Relaxed structures: C2/c Li3TaO4(001) on Pm-3m SrTiO3(100)

2 cells of Li3TaO4(001) on 5 of SrTiO3(100), with [010] along [012]; the film is strained by +3.5% and +3.1% in the plane and −2.4% along its normal. The learned potential PET-MAD placed the film on the substrate, for up to three pairs of terminations. DFT then relaxed up to 6 Å on each side of the interface, with the rest of the substrate held and the rest of the film rigid, and the same atoms of each slab alone.

The interface (60 Li, 155 O, 25 Sr, 20 Ta and 25 Ti atoms), relaxed in r2SCAN+rVV10:
285
Lattice="3.902 7.804 0 -7.804 3.902 0 0 0 51.2" pbc="T T F"
O -1.954 1.948 6.528
O -5.856 5.85 6.528
O -1.954 5.85 6.528
O 1.948 5.85 6.528
O -1.954 9.752 6.528
Sr -7.8 3.904 6.736
Sr -3.898 3.904 6.736
Sr 0.004 3.904 6.736
Sr -3.898 7.806 6.736
Sr 0.004 7.806 6.736
Ti -1.95 1.952 8.428
Ti -5.852 5.854 8.428
Ti -1.95 5.854 8.428
Ti 1.952 5.854 8.428
Ti -1.95 9.756 8.428
O -0.001 1.949 8.474
O -5.854 3.9 8.473
O -1.952 3.9 8.473
O 1.95 3.9 8.473
O -3.903 5.851 8.474
O -0.001 5.851 8.474
O -1.952 7.802 8.473
O 1.95 7.802 8.473
O -3.903 9.753 8.474
O -0.001 9.753 8.474
O -1.952 1.949 10.439
O -5.854 5.851 10.439
O -1.952 5.851 10.439
O 1.95 5.851 10.439
O -1.952 9.753 10.439
Sr -7.802 3.903 10.482
Sr -3.9 3.903 10.482
Sr 0.002 3.903 10.482
Sr -3.9 7.805 10.482
Sr 0.002 7.805 10.482
O -3.902 1.951 12.374
Ti -1.951 1.951 12.374
O 0 1.951 12.374
O -5.853 3.902 12.374
O -1.951 3.902 12.374
O 1.951 3.902 12.374
Ti -5.853 5.853 12.374
O -3.902 5.853 12.374
Ti -1.951 5.853 12.374
O 0 5.853 12.374
Ti 1.951 5.853 12.374
O -1.951 7.804 12.374
O 1.951 7.804 12.374
O -3.902 9.755 12.374
Ti -1.951 9.755 12.374
Sr 0 0 14.325
O -1.951 1.951 14.325
Sr -3.902 3.902 14.325
Sr 0 3.902 14.325
O -5.853 5.853 14.325
O -1.951 5.853 14.325
O 1.951 5.853 14.325
Sr -3.902 7.804 14.325
Sr 0 7.804 14.325
O -1.951 9.755 14.325
O -3.902 1.951 16.276
Ti -1.951 1.951 16.276
O 0 1.951 16.276
O -5.853 3.902 16.276
O -1.951 3.902 16.276
O 1.951 3.902 16.276
Ti -5.853 5.853 16.276
O -3.902 5.853 16.276
Ti -1.951 5.853 16.276
O 0 5.853 16.276
Ti 1.951 5.853 16.276
O -1.951 7.804 16.276
O 1.951 7.804 16.276
O -3.902 9.755 16.276
Ti -1.951 9.755 16.276
Sr 0 0 18.227
O -1.951 1.951 18.227
Sr -3.902 3.902 18.227
Sr 0 3.902 18.227
O -5.853 5.853 18.227
O -1.951 5.853 18.227
O 1.951 5.853 18.227
Sr -3.902 7.804 18.227
Sr 0 7.804 18.227
O -1.951 9.755 18.227
Ti -1.958 1.944 20.121
O -5.848 3.898 20.081
O 0.006 5.853 20.08
O -3.895 1.951 20.185
O -0.01 1.961 20.176
O -1.956 3.896 20.159
Ti -5.861 5.834 20.175
Ti -1.941 5.839 20.186
O -3.894 5.859 20.222
Ti 1.926 5.855 20.183
O -5.85 7.789 20.224
O -1.945 7.822 20.212
O 1.959 7.823 20.161
O -3.9 9.758 20.206
Ti -1.951 9.769 20.168
O -1.963 1.982 22.145
O -5.908 5.649 22.117
O -1.78 5.817 22.102
O 1.825 5.923 22.093
Sr -3.877 7.819 22.071
Sr -3.933 3.887 22.198
Sr -0.026 3.916 22.158
Sr -0.008 7.764 22.188
O -1.929 9.916 22.154
Sr -3.889 11.69 22.18
O -5.821 7.804 23.74
O -3.885 5.926 23.812
Ti -1.952 1.886 23.938
O -2.013 7.846 23.855
Ti -2.062 5.8 24.044
Ti 2.027 5.803 24.035
Ti -5.838 5.981 23.993
O 2.028 7.839 24.013
Ti -1.95 9.624 24.042
O -3.932 9.8 23.963
O 0.014 2.075 24.091
O -2.059 3.929 24.093
O -0.015 9.647 24.133
O 0.011 5.894 24.242
O -5.817 3.913 24.322
Li -4.199 10.488 25.921
O 1.937 5.517 25.954
O -5.422 5.944 26.01
O -1.931 6.164 25.966
Li 0.361 2.377 26.053
Li -3.706 7.112 26.126
Li -2.419 4.247 26.201
Li -0.328 9.296 26.204
O -2.378 9.788 26.217
Ta -5.703 4.044 26.33
Ta 0.045 5.976 26.302
O 0.179 0.535 26.523
O -3.957 3.343 26.523
O -0.534 3.955 26.53
O 0.551 7.733 26.638
Li 2.32 8.328 27.14
O -3.681 7.865 28.039
Li 2.186 4.854 28.097
O -5.862 3.639 28.318
O 0.037 5.704 28.285
Ta -2.701 9.504 28.33
O -1.636 2.019 28.384
Li -3.661 2.867 28.358
Li -4.904 6.275 28.431
O 3.192 6.591 28.443
Li 0.312 0.882 28.526
Ta -0.677 3.631 28.459
O -2.551 4.716 28.499
Li -1.981 6.661 28.46
O 1.075 2.96 28.59
Li 0.466 7.615 28.572
O -1.023 8.764 28.58
Li -5.699 3.817 30.307
O -4.577 5.742 30.314
O 1.234 7.63 30.349
O -2.959 9.674 30.275
Li -1.879 1.782 30.443
O -0.949 3.964 30.389
Ta -2.963 4.74 30.404
Li 0.156 5.709 30.392
Ta 2.866 6.67 30.389
O 0.068 0.691 30.471
O -3.715 2.994 30.471
O 2.156 4.921 30.512
O -1.918 6.619 30.474
Li -6.293 6.916 30.462
Li -0.59 8.898 30.454
Li -3.786 7.734 30.55
O 1.047 2.711 32.347
Li -0.755 3.833 32.328
O -0.904 8.564 32.347
Li -2.706 9.686 32.328
Ta 0.345 0.946 32.41
Li -4.052 2.718 32.415
Li 1.801 4.669 32.415
O -2.681 4.94 32.35
Ta -1.606 6.799 32.41
O 3.172 6.891 32.35
O -1.658 1.769 32.479
O -5.824 3.893 32.477
Li -4.725 5.778 32.506
O 0.029 5.844 32.477
O -3.609 7.622 32.479
Li 1.128 7.729 32.506
Li -2.771 4.799 34.334
Li 3.082 6.75 34.334
O -0.016 0.972 34.356
Ta -1.866 2.061 34.424
O -3.64 2.742 34.358
Li -5.595 3.497 34.418
O 2.213 4.693 34.358
Li 0.258 5.448 34.418
O -1.967 6.825 34.356
Ta -3.817 7.914 34.424
Li 1.118 2.902 34.5
O -0.93 3.708 34.482
O -4.659 5.916 34.488
O 1.194 7.867 34.488
Li -0.833 8.755 34.5
O -2.881 9.561 34.482
Li 0.16 0.808 36.349
Li -1.791 6.661 36.349
O -1.875 1.706 36.364
O -5.595 3.912 36.372
Li -0.922 4.118 36.432
Ta -4.662 5.562 36.427
O 0.258 5.863 36.372
Ta 1.191 7.513 36.427
O -3.826 7.559 36.364
Li -2.873 9.971 36.432
O 1.284 2.746 36.495
Li -3.755 2.82 36.519
Li 2.098 4.77 36.519
O -2.888 4.882 36.493
O 2.965 6.833 36.493
O -0.667 8.599 36.495
Li -1.807 1.835 38.347
Li -3.758 7.688 38.347
Ta 0.926 2.768 38.441
O -0.709 3.723 38.374
Li -2.463 4.892 38.435
O -4.877 5.853 38.372
Li 3.39 6.843 38.435
O 0.976 7.804 38.372
Ta -1.025 8.621 38.441
O -2.66 9.576 38.374
O 0.229 1.004 38.506
O -3.85 2.683 38.503
Li -5.762 3.787 38.523
O 2.002 4.634 38.503
Li 0.091 5.738 38.523
O -1.722 6.856 38.506
Li -4.681 5.8 40.348
Li 1.172 7.751 40.348
Li -0.163 0.731 40.434
Ta -3.561 2.902 40.442
O 1.222 2.98 40.377
O -2.819 4.643 40.363
Ta 2.292 4.853 40.442
Li -2.114 6.584 40.434
O 3.034 6.593 40.363
O -0.729 8.833 40.377
O -1.952 1.897 40.509
O -5.54 3.709 40.504
Li -0.822 3.828 40.486
O 0.313 5.66 40.504
O -3.903 7.75 40.509
Li -2.773 9.681 40.486
O 0.245 0.713 42.356
Li -1.653 1.436 42.424
Li 1.184 2.917 42.364
O -3.912 2.959 42.395
O 1.941 4.91 42.395
O -1.706 6.566 42.356
Li -3.604 7.289 42.424
Li -0.767 8.77 42.364
O -0.71 3.849 42.454
Ta -5.76 4.04 42.472
O -4.851 5.686 42.535
Ta 0.093 5.991 42.472
O 1.002 7.637 42.535
O -2.661 9.701 42.454
Li -2.804 4.78 42.565
Li 3.049 6.731 42.565
Ta -0.822 3.528 44.307
O -5.818 3.665 44.349
O 0.035 5.616 44.349
Ta -2.772 9.381 44.307
O -1.578 1.804 44.374
O -3.529 7.657 44.374
Li 0.001 0.529 44.533
Li -3.886 3.015 44.512
Li 1.967 4.966 44.512
Li -4.998 6.318 44.481
Li -1.95 6.381 44.533
Li 0.855 8.269 44.481
O 1.002 3.106 44.701
O -2.431 4.486 44.686
O -0.948 8.959 44.701
O -4.382 10.339 44.686

The strained slab of C2/c Li3TaO4(001) alone (60 Li, 80 O and 20 Ta atoms), relaxed in r2SCAN+rVV10:
160
Lattice="3.902 7.804 0 -7.804 3.902 0 0 0 32" pbc="T T F"
O 0.277 0.625 6.73
O -4.102 3.115 6.736
O 1.752 5.066 6.736
O -1.674 6.477 6.73
Li -1.531 1.292 6.927
Li 1.269 3.163 6.868
Li -2.662 4.616 6.906
Li 3.191 6.567 6.906
Li -3.482 7.145 6.927
Li -0.682 9.016 6.868
O -4.942 5.793 7.039
O 0.911 7.744 7.039
O -0.715 3.971 7.069
Ta -5.708 4.071 7.113
Ta 0.144 6.022 7.113
O -2.666 9.824 7.069
O -1.68 1.931 8.88
Li -3.731 2.834 8.86
Ta -0.771 3.575 8.946
Li 2.122 4.785 8.859
O -3.631 7.784 8.88
Ta -2.722 9.428 8.946
O -5.813 3.772 8.964
O -2.615 4.663 9.027
O 0.04 5.723 8.964
Li -4.88 6.167 8.989
O 3.238 6.614 9.027
Li 0.974 8.118 8.989
Li 0.093 0.794 9.054
O 1.029 3.002 9.057
Li -1.858 6.647 9.054
O -0.922 8.855 9.057
Li -5.715 3.798 10.932
O -0.989 3.903 10.908
O -4.582 5.715 10.913
Li 0.138 5.749 10.932
O 1.271 7.666 10.913
O -2.94 9.756 10.908
O 0.052 0.732 11.044
Li 1.436 2.982 10.988
Ta -2.972 4.716 10.981
O -1.899 6.585 11.044
Ta 2.881 6.667 10.981
Li -0.515 8.835 10.988
Li -1.846 1.822 11.081
O -3.709 2.974 11.053
O 2.144 4.925 11.053
Li -3.797 7.675 11.081
O 1.046 2.709 12.918
Li -0.756 3.83 12.899
O -2.682 4.938 12.921
O 3.171 6.889 12.921
O -0.905 8.562 12.918
Li -2.708 9.683 12.899
Ta 0.344 0.944 12.981
Li -4.053 2.716 12.986
O -5.825 3.891 13.048
Li 1.8 4.667 12.986
O 0.028 5.842 13.048
Ta -1.607 6.796 12.981
O -1.659 1.767 13.05
Li -4.726 5.776 13.077
O -3.61 7.62 13.05
Li 1.127 7.727 13.077
O -0.017 0.97 14.928
O -3.641 2.74 14.929
O 2.212 4.691 14.929
Li -2.772 4.797 14.906
Li 3.081 6.748 14.906
O -1.968 6.823 14.928
Ta -1.867 2.058 14.995
Li -5.596 3.495 14.989
Li 0.257 5.446 14.989
Ta -3.818 7.912 14.995
Li 1.117 2.9 15.071
O -0.931 3.706 15.053
O -4.66 5.914 15.059
O 1.193 7.865 15.059
Li -0.834 8.753 15.071
O -2.882 9.559 15.053
Li 0.159 0.806 16.92
O -1.876 1.704 16.936
O -5.596 3.91 16.943
O 0.257 5.861 16.943
Li -1.792 6.659 16.92
O -3.827 7.557 16.936
Li -0.923 4.116 17.004
Ta -4.663 5.56 16.999
Ta 1.19 7.511 16.999
Li -2.874 9.969 17.004
O 1.283 2.744 17.066
Li -3.756 2.817 17.091
Li 2.097 4.768 17.091
O -2.889 4.88 17.065
O 2.964 6.831 17.065
O -0.668 8.596 17.066
Li -1.808 1.833 18.918
O -0.71 3.721 18.945
O -4.878 5.851 18.944
Li -3.759 7.686 18.918
O 0.975 7.802 18.944
O -2.661 9.574 18.945
Ta 0.925 2.766 19.012
Li -2.464 4.89 19.006
Li 3.389 6.841 19.006
Ta -1.026 8.619 19.012
O 0.228 1.001 19.077
O -3.852 2.681 19.074
Li -5.763 3.785 19.094
O 2.001 4.632 19.074
Li 0.089 5.736 19.094
O -1.723 6.854 19.077
O 1.221 2.978 20.948
O -2.82 4.64 20.934
Li -4.682 5.798 20.919
O 3.033 6.591 20.934
Li 1.171 7.749 20.919
O -0.73 8.831 20.948
Li -0.164 0.729 21.005
Ta -3.562 2.9 21.014
Ta 2.291 4.851 21.014
Li -2.115 6.582 21.005
O -1.953 1.895 21.08
O -5.541 3.707 21.075
Li -0.823 3.826 21.058
O 0.312 5.658 21.075
O -3.904 7.748 21.08
Li -2.774 9.679 21.058
O 0.244 0.711 22.927
Li 1.183 2.915 22.936
O -1.707 6.564 22.927
Li -0.768 8.768 22.936
Li -1.654 1.434 22.995
O -3.913 2.957 22.966
O -0.711 3.846 23.025
Ta -5.761 4.038 23.043
O 1.94 4.907 22.966
Ta 0.092 5.989 23.043
Li -3.605 7.287 22.995
O -2.662 9.699 23.025
Li -2.805 4.778 23.136
O -4.853 5.684 23.106
Li 3.048 6.729 23.136
O 1 7.635 23.106
O -1.579 1.802 24.945
Ta -0.823 3.526 24.878
O -5.819 3.663 24.92
O 0.034 5.614 24.92
O -3.53 7.655 24.945
Ta -2.774 9.379 24.878
Li 0 0.526 25.105
Li -3.887 3.013 25.083
Li 1.966 4.964 25.083
Li -4.999 6.316 25.052
Li -1.951 6.379 25.105
Li 0.854 8.267 25.052
O 1.001 3.104 25.272
O -2.432 4.484 25.257
O -0.95 8.957 25.272
O -4.383 10.337 25.257

The interface (60 Li, 155 O, 25 Sr, 20 Ta and 25 Ti atoms), relaxed in r2SCAN+rVV10:
285
Lattice="3.902 7.804 0 -7.804 3.902 0 0 0 51.2" pbc="T T F"
O -1.954 1.948 6.512
O -5.856 5.85 6.512
O -1.954 5.85 6.512
O 1.948 5.85 6.512
O -1.954 9.752 6.512
Sr -7.8 3.904 6.721
Sr -3.898 3.904 6.721
Sr 0.004 3.904 6.721
Sr -3.898 7.806 6.721
Sr 0.004 7.806 6.721
Ti -1.95 1.952 8.413
Ti -5.852 5.854 8.413
Ti -1.95 5.854 8.413
Ti 1.952 5.854 8.413
Ti -1.95 9.756 8.413
O -0.001 1.949 8.458
O -5.854 3.9 8.457
O -1.952 3.9 8.457
O 1.95 3.9 8.457
O -3.903 5.851 8.458
O -0.001 5.851 8.458
O -1.952 7.802 8.457
O 1.95 7.802 8.457
O -3.903 9.753 8.458
O -0.001 9.753 8.458
O -1.952 1.949 10.424
O -5.854 5.851 10.424
O -1.952 5.851 10.424
O 1.95 5.851 10.424
O -1.952 9.753 10.424
Sr -7.802 3.903 10.466
Sr -3.9 3.903 10.466
Sr 0.002 3.903 10.466
Sr -3.9 7.805 10.466
Sr 0.002 7.805 10.466
O -3.902 1.951 12.359
Ti -1.951 1.951 12.359
O 0 1.951 12.359
O -5.853 3.902 12.359
O -1.951 3.902 12.359
O 1.951 3.902 12.359
Ti -5.853 5.853 12.359
O -3.902 5.853 12.359
Ti -1.951 5.853 12.359
O 0 5.853 12.359
Ti 1.951 5.853 12.359
O -1.951 7.804 12.359
O 1.951 7.804 12.359
O -3.902 9.755 12.359
Ti -1.951 9.755 12.359
Sr 0 0 14.31
O -1.951 1.951 14.31
Sr -3.902 3.902 14.31
Sr 0 3.902 14.31
O -5.853 5.853 14.31
O -1.951 5.853 14.31
O 1.951 5.853 14.31
Sr -3.902 7.804 14.31
Sr 0 7.804 14.31
O -1.951 9.755 14.31
O -3.902 1.951 16.261
Ti -1.951 1.951 16.261
O 0 1.951 16.261
O -5.853 3.902 16.261
O -1.951 3.902 16.261
O 1.951 3.902 16.261
Ti -5.853 5.853 16.261
O -3.902 5.853 16.261
Ti -1.951 5.853 16.261
O 0 5.853 16.261
Ti 1.951 5.853 16.261
O -1.951 7.804 16.261
O 1.951 7.804 16.261
O -3.902 9.755 16.261
Ti -1.951 9.755 16.261
Sr 0 0 18.212
O -1.951 1.951 18.212
Sr -3.902 3.902 18.212
Sr 0 3.902 18.212
O -5.853 5.853 18.212
O -1.951 5.853 18.212
O 1.951 5.853 18.212
Sr -3.902 7.804 18.212
Sr 0 7.804 18.212
O -1.951 9.755 18.212
Ti -1.94 1.939 20.135
O -0.009 1.955 20.079
O 0.011 5.847 20.147
Ti 1.95 5.846 20.099
O -5.845 7.818 20.141
O -1.952 7.806 20.069
O 1.949 7.797 20.139
O -3.886 1.954 20.172
O -5.855 3.898 20.195
O -1.949 3.907 20.213
O -3.913 5.849 20.204
Ti -5.86 5.856 20.169
Ti -1.944 5.866 20.176
Ti -1.955 9.733 20.172
O -3.905 9.764 20.173
Sr 0.012 0.028 22.134
O -1.839 1.871 22.117
Sr -3.909 3.884 22.073
Sr 0.019 3.876 22.149
O -6.034 5.907 22.095
O 1.935 5.858 22.104
O -1.909 6.023 22.096
O -1.925 9.611 22.104
Sr -3.838 7.804 22.19
Sr -0.033 7.808 22.171
O -5.84 3.893 23.818
O -1.979 3.906 23.766
O -3.934 5.772 23.824
Ti 1.978 5.88 23.887
O -3.869 1.941 23.955
Ti -2.042 1.945 23.975
Ti -1.878 5.709 24.025
O -0.009 5.785 24.038
Ti -5.711 5.863 24.015
O -5.745 7.814 24.048
O -3.896 9.862 23.991
O 1.866 7.782 24.057
Ti -1.979 9.895 24.052
O -0.06 1.988 24.273
O -2.032 7.808 24.252
O -5.835 5.596 25.989
O -2.369 5.87 25.955
Li -5.512 7.601 26.027
O -1.624 9.732 26
Li -3.983 4.726 26.071
Li 0.26 9.238 26.056
O -2.015 2.533 26.181
Ta 0.013 2.023 26.276
Ta -2.044 7.771 26.285
Li -3.353 10.524 26.403
O 0.509 3.862 26.507
O 3.313 8.027 26.548
O -3.944 8.554 26.505
Li -0.57 5.337 26.632
O -0.207 7.4 26.575
Li 1.675 7.093 26.763
O -3.87 4.048 27.975
Li -1.166 10.122 28.134
Ta -2.277 2.977 28.227
O -0.386 2.162 28.291
Li -5.501 5.167 28.331
O 2.017 5.894 28.331
O -2.265 7.832 28.279
Li 0.797 3.931 28.381
O -1.262 4.844 28.443
O 0.668 9.194 28.448
Li -3.038 5.91 28.519
Li -0.227 7.47 28.515
Li 3.108 7.957 28.451
Ta -4.254 8.724 28.454
O -3.071 10.569 28.462
O -5.02 7.02 28.587
O -2.128 3.157 30.219
Li -0.148 2.062 30.274
O -6.023 4.815 30.276
O -0.227 6.765 30.324
Ta -0.951 5.027 30.375
Li 1.746 6.126 30.375
Li -5.421 6.747 30.434
O 2.971 7.832 30.443
Li -2.032 7.951 30.358
O -3.884 9.002 30.364
Li 0.609 9.127 30.404
Ta -2.841 10.865 30.396
Li -4.024 4.008 30.512
O 0.63 3.996 30.457
O -2.935 5.829 30.463
O -1.203 9.943 30.505
Li -2.091 3.024 32.308
O -1.287 5.05 32.33
O -4.912 6.82 32.331
O 0.941 8.771 32.331
Li -4.042 8.877 32.308
O -3.239 10.903 32.33
Li 0.938 3.673 32.392
Ta -3.138 6.139 32.397
Ta 2.715 8.09 32.397
Li -1.013 9.526 32.392
O -0.251 1.933 32.456
O -3.979 4.141 32.461
Li -6.007 5.029 32.473
O 1.874 6.092 32.461
Li -0.153 6.98 32.473
O -2.202 7.786 32.456
O 0.938 4.088 34.346
Li -1.112 4.886 34.323
O -3.147 5.784 34.338
O 2.706 7.735 34.338
O -1.014 9.941 34.346
Li -3.063 10.739 34.323
Li -0.243 2.343 34.406
Ta -3.982 3.787 34.401
Ta 1.871 5.738 34.401
Li -2.193 8.196 34.406
O -2.209 3.107 34.467
O -5.841 4.873 34.469
O 0.012 6.824 34.469
Li -5.027 6.898 34.493
Li 0.826 8.849 34.493
O -4.16 8.96 34.467
O -0.029 1.948 36.347
O -4.197 4.079 36.346
Li -3.079 5.914 36.321
O 1.656 6.029 36.346
O -1.98 7.801 36.347
Li 2.774 7.865 36.321
Li -1.784 3.118 36.408
Ta -6.198 4.895 36.414
Ta -0.345 6.846 36.414
Li -3.735 8.971 36.408
Li 0.77 3.963 36.496
O -1.043 5.082 36.479
O -5.122 6.761 36.477
O 0.731 8.712 36.477
Li -1.181 9.816 36.496
O -2.994 10.935 36.479
Li -3.975 4.007 38.335
Li 1.878 5.958 38.335
O -2.172 2.886 38.354
Li -1.419 4.844 38.422
O -5.9 5.115 38.356
Ta -4.825 6.973 38.417
O -0.047 7.066 38.356
O -4.123 8.739 38.354
Ta 1.028 8.924 38.417
Li -3.37 10.697 38.422
Li -0.141 2.051 38.513
O 0.975 3.895 38.485
O -3.19 6.019 38.483
Li -2.092 7.904 38.513
O 2.663 7.97 38.483
O -0.976 9.748 38.485
O -1.002 4.896 40.347
Li -5.966 4.974 40.33
Li -0.113 6.926 40.33
O -2.953 10.749 40.347
Ta 0.75 4.178 40.425
Li -2.922 5.627 40.436
O -5.186 6.989 40.356
Li 2.931 7.578 40.436
O 0.667 8.939 40.356
Ta -1.201 10.031 40.425
O -0.063 2.211 40.493
Li -2.11 3.063 40.474
O -4.136 3.863 40.49
O 1.717 5.814 40.49
O -2.014 8.064 40.493
Li -4.061 8.916 40.474
Li -4.881 6.828 42.301
Li 0.972 8.779 42.301
O -2.022 2.88 42.441
O 0.71 3.85 42.375
Li -4.193 4.299 42.426
O -2.915 6.065 42.368
Li 1.66 6.25 42.426
O 2.938 8.016 42.368
O -3.973 8.733 42.441
O -1.241 9.703 42.375
Ta 0.014 1.852 42.468
Li -1.133 4.962 42.544
O -6.044 5.059 42.518
O -0.191 7.01 42.518
Ta -1.937 7.705 42.468
Li -3.084 10.815 42.544
O -0.256 2.136 44.337
Ta -2.33 3.01 44.299
O -2.207 7.989 44.337
Ta -4.281 8.863 44.299
O -4.023 3.843 44.357
Li 0.555 4.13 44.425
O 1.83 5.794 44.357
Li -1.396 9.983 44.425
Li -5.495 5.254 44.499
Li -2.929 5.979 44.549
Li 0.357 7.205 44.499
Li 2.924 7.93 44.549
O -1.351 4.61 44.663
O -4.745 7.053 44.712
O 1.108 9.004 44.712
O -3.302 10.463 44.663

The strained slab of C2/c Li3TaO4(001) alone (60 Li, 80 O and 20 Ta atoms), relaxed in r2SCAN+rVV10:
160
Lattice="3.902 7.804 0 -7.804 3.902 0 0 0 32" pbc="T T F"
O 0.681 3.597 6.74
O -3.125 6.246 6.697
O 2.728 8.197 6.697
O -1.27 9.45 6.74
Li -5.082 7.064 6.832
Li 0.771 9.015 6.832
Li -4.125 4.573 6.892
Li 1.728 6.524 6.892
Li -0.847 4.841 6.97
O -6.139 4.906 7.04
O -0.286 6.857 7.04
Li -2.798 10.694 6.97
Ta -0.016 1.859 7.104
O -1.946 2.977 7.063
Ta -1.967 7.712 7.104
O -3.897 8.83 7.063
Ta -2.348 3.027 8.933
O -3.948 4.005 8.875
Li 0.827 3.976 8.87
O 1.904 5.956 8.876
Ta -4.299 8.88 8.933
Li -1.124 9.829 8.87
O -0.289 2.021 8.96
O -1.165 4.785 9.027
Li -5.67 5.037 8.972
Li 0.183 6.988 8.972
O -5.017 7.112 9.033
O -2.24 7.874 8.96
O 0.836 9.063 9.033
O -3.116 10.638 9.027
Li -3.216 6.002 9.1
Li 2.637 7.953 9.1
Li -0.112 2.056 10.93
O -2.015 3.188 10.902
O -6.048 4.819 10.912
O -0.195 6.77 10.912
Li -2.063 7.909 10.93
O -3.966 9.041 10.902
Ta -0.922 5.016 10.98
O -2.915 5.86 11.046
Li -5.365 6.827 10.969
O 2.938 7.811 11.046
Li 0.488 8.778 10.969
Ta -2.873 10.869 10.98
Li -4.052 4.014 11.085
O 0.702 4.046 11.053
Li 1.801 5.965 11.085
O -1.249 9.899 11.053
Li -2.092 3.023 12.9
O -1.288 5.049 12.922
O -4.912 6.819 12.923
O 0.941 8.77 12.923
Li -4.043 8.877 12.9
O -3.239 10.902 12.922
O -0.251 1.932 13.047
Li 0.937 3.672 12.983
Ta -3.139 6.138 12.989
O -2.202 7.785 13.047
Ta 2.715 8.089 12.989
Li -1.014 9.525 12.983
O -3.98 4.14 13.053
Li -6.007 5.028 13.065
O 1.873 6.091 13.053
Li -0.154 6.979 13.065
O 0.937 4.088 14.937
Li -1.113 4.885 14.914
O -3.147 5.783 14.929
O 2.706 7.734 14.929
O -1.014 9.941 14.937
Li -3.064 10.738 14.914
Li -0.243 2.342 14.998
Ta -3.983 3.786 14.992
Ta 1.87 5.737 14.992
Li -2.194 8.195 14.998
O -2.209 3.107 15.059
O -5.841 4.872 15.06
O 0.012 6.823 15.06
Li -5.027 6.897 15.085
Li 0.826 8.848 15.085
O -4.16 8.96 15.059
O -0.03 1.948 16.939
O -4.198 4.078 16.937
Li -3.079 5.913 16.912
O 1.655 6.029 16.937
O -1.981 7.801 16.939
Li 2.774 7.864 16.912
Li -1.784 3.117 17
Ta -6.199 4.894 17.006
Ta -0.346 6.845 17.006
Li -3.735 8.97 17
Li 0.769 3.962 17.088
O -1.043 5.081 17.071
O -5.123 6.761 17.068
O 0.73 8.711 17.068
Li -1.182 9.815 17.088
O -2.994 10.934 17.071
O -2.173 2.885 18.945
Li -3.975 4.006 18.926
O -5.901 5.114 18.948
Li 1.878 5.957 18.926
O -0.048 7.065 18.948
O -4.124 8.738 18.945
Li -1.419 4.843 19.013
Ta -4.826 6.972 19.008
Ta 1.027 8.923 19.008
Li -3.37 10.696 19.013
Li -0.141 2.05 19.104
O 0.975 3.894 19.077
O -3.191 6.018 19.075
Li -2.092 7.903 19.104
O 2.662 7.969 19.075
O -0.976 9.747 19.077
O -1.002 4.895 20.939
Li -5.967 4.974 20.922
Li -0.114 6.925 20.922
O -5.186 6.988 20.947
O 0.667 8.938 20.947
O -2.953 10.748 20.939
Ta 0.749 4.177 21.017
Li -2.923 5.626 21.027
Li 2.93 7.577 21.027
Ta -1.202 10.03 21.017
O -0.063 2.21 21.085
Li -2.11 3.062 21.065
O -4.136 3.862 21.082
O 1.717 5.813 21.082
O -2.014 8.063 21.085
Li -4.061 8.915 21.065
Li -4.881 6.827 22.893
Li 0.972 8.778 22.893
O -2.023 2.879 23.032
O 0.71 3.849 22.967
Li -4.193 4.298 23.018
O -2.916 6.064 22.96
Li 1.66 6.249 23.018
O 2.937 8.015 22.96
O -3.974 8.732 23.032
O -1.241 9.702 22.967
Ta 0.014 1.851 23.059
Li -1.133 4.961 23.136
O -6.045 5.058 23.109
O -0.192 7.009 23.109
Ta -1.937 7.704 23.059
Li -3.084 10.814 23.136
O -0.256 2.135 24.929
Ta -2.33 3.01 24.89
O -4.023 3.842 24.948
O 1.83 5.793 24.948
O -2.207 7.988 24.929
Ta -4.281 8.862 24.89
Li 0.554 4.129 25.017
Li -1.397 9.982 25.017
Li -5.496 5.253 25.091
Li -2.929 5.978 25.14
Li 0.357 7.204 25.091
Li 2.924 7.929 25.14
O -1.351 4.609 25.254
O -4.745 7.052 25.303
O 1.108 9.003 25.303
O -3.302 10.462 25.254
